Relaxed surfaces of Ta2Si3Ge (P4mm)

Miller indices refer to the conventional cell with roughly a = 3.3 Å, c = 8.2 Å. A slab's termination, or an adsorbate's site, needn't be the most stable one. Unless it was free, the lattice is the bulk crystal's, which may come from another functional.

A (001) slab (2 Ge, 6 Si and 4 Ta atoms), relaxed in r2SCAN with the first 4 atoms held:
12
Lattice="3.2966 0 0 0 3.2966 0 0 0 29.9416" pbc="T T F"
Ta 1.648 1.648 12.843
Ge 0 0 14.264
Si 1.648 1.648 15.677
Ta 0 0 17.014
Si 1.648 1.648 7.706
Ta 0 0 8.803
Si 1.648 1.648 10.199
Si 0 0 11.48
Si 1.648 1.648 18.373
Si 0 0 19.685
Ta 1.648 1.648 21.047
Ge 0 0 22.304

A (101) slab (5 Ge, 15 Si and 10 Ta atoms), relaxed in r2SCAN with the first 10 atoms held:
30
Lattice="3.2966 0 0 0 8.863 0 0 0 29.1961" pbc="T T F"
Si 0 0.038 12.531
Si 1.648 4.557 12.566
Ge 0 2.632 13.571
Si 1.648 7.063 13.57
Ta 1.648 0.7 14.572
Ta 0 5.184 14.593
Si 1.648 3.33 15.626
Si 0 7.674 15.591
Ge 0 1.406 16.631
Si 1.648 5.836 16.63
Ge 0 5.058 7.536
Si 1.648 0.607 7.707
Ta 1.648 3.107 8.487
Ta 0 7.582 8.497
Si 0 1.279 9.448
Si 1.648 5.78 9.446
Ge 0 3.864 10.517
Si 1.648 8.292 10.514
Ta 1.648 1.924 11.512
Ta 0 6.41 11.518
Ta 1.648 8.337 17.643
Ta 0 3.957 17.657
Si 0 6.441 18.649
Si 1.648 2.098 18.692
Ge 0 0.176 19.729
Si 1.648 4.597 19.712
Ta 0 2.783 20.687
Ta 1.648 7.176 20.673
Si 0 5.291 21.453
Si 1.648 0.868 21.562

A (102) slab (5 Ge, 15 Si and 10 Ta atoms), relaxed in r2SCAN with the first 11 atoms held:
30
Lattice="3.2966 0 0 0 10.543 0 0 0 27.3012" pbc="T T F"
Ge 0 2.213 11.309
Ta 1.648 0.073 11.707
Si 0 8.513 12.134
Si 1.648 6.453 12.595
Ta 0 4.358 13.029
Si 1.648 2.284 13.479
Ge 0 0.151 13.882
Ta 1.648 8.555 14.279
Si 0 6.451 14.706
Si 1.648 4.391 15.167
Ta 0 2.297 15.601
Si 1.648 10.487 7.614
Ta 0 8.461 7.963
Si 1.648 6.491 8.395
Ge 0 4.22 8.778
Ta 1.648 2.084 9.151
Si 0 0.042 9.516
Si 1.648 8.517 10.044
Ta 0 6.403 10.43
Si 1.648 4.344 10.891
Si 1.648 0.223 16.058
Ge 0 8.622 16.449
Ta 1.648 6.497 16.896
Si 0 4.4 17.259
Si 1.648 2.319 17.777
Ta 0 0.276 18.171
Si 1.648 8.704 18.467
Ge 0 6.592 19.08
Ta 1.648 4.466 19.325
Si 0 2.449 19.669

A (110) slab (5 Ge, 15 Si and 10 Ta atoms), relaxed in r2SCAN:
30
Lattice="4.662 0 0 0 8.2271 0 0 0 24.2241" pbc="T T F"
Ge 0 5.019 6.986
Si 2.331 7.29 7.17
Si 2.331 1.439 7.528
Si 0 2.577 7.533
Ta 2.331 4.044 7.592
Ta 0 8.217 7.607
Ta 0 4.074 9.711
Ta 2.331 0.015 9.762
Si 0 1.378 9.829
Si 2.331 2.692 9.831
Ge 2.331 5.479 9.769
Si 0 6.912 9.809
Ta 0 0.003 12.112
Si 2.331 1.379 12.112
Si 0 2.71 12.112
Ta 2.331 4.078 12.112
Ge 0 5.46 12.112
Si 2.331 6.897 12.112
Si 0 1.378 14.395
Si 2.331 2.692 14.393
Si 0 6.912 14.415
Ta 2.331 0.015 14.462
Ta 0 4.074 14.513
Ge 2.331 5.479 14.455
Ta 2.331 4.044 16.632
Ta 0 8.217 16.617
Si 2.331 1.439 16.696
Si 0 2.577 16.691
Si 2.331 7.29 17.054
Ge 0 5.019 17.238
